Relaxed crystal structures

BaMgZnBi2 (P3m1), relaxed in r2SCAN:
{"group": "P3m1", "cell": {"a": 4.784, "c": 8.237}, "sites": [["Ba", "1a", 0, 0, 0], ["Mg", "1b", "1/3", "2/3", 0.6186], ["Zn", "1c", "2/3", "1/3", 0.3757], ["Bi", "1b", "1/3", "2/3", 0.2683], ["Bi", "1c", "2/3", "1/3", 0.7271]]}

SrZn2Sb2 (Pnma), relaxed in r2SCAN:
{"group": "Pnma", "cell": {"a": 10.455, "b": 4.406, "c": 11.507}, "sites": [["Sr", "4c", 0.2538, 0.25, 0.3079], ["Zn", "4c", 0.0642, 0.25, 0.611], ["Zn", "4c", 0.0838, 0.25, 0.0441], ["Sb", "4c", 0.4712, 0.25, 0.673], ["Sb", "4c", 0.3371, 0.25, 0.0227]]}

CaMgZnBi2 (P3m1), relaxed in r2SCAN:
{"group": "P3m1", "cell": {"a": 4.642, "c": 7.671}, "sites": [["Ca", "1a", 0, 0, 0], ["Mg", "1b", "1/3", "2/3", 0.6242], ["Zn", "1c", "2/3", "1/3", 0.3779], ["Bi", "1b", "1/3", "2/3", 0.2488], ["Bi", "1c", "2/3", "1/3", 0.756]]}

SrZn2SbAs (P3m1), relaxed in r2SCAN:
{"group": "P3m1", "cell": {"a": 4.366, "c": 7.508}, "sites": [["Sr", "1a", 0, 0, 0], ["Zn", "1b", "1/3", "2/3", 0.6013], ["Zn", "1c", "2/3", "1/3", 0.3463], ["As", "1b", "1/3", "2/3", 0.2547], ["Sb", "1c", "2/3", "1/3", 0.7128]]}
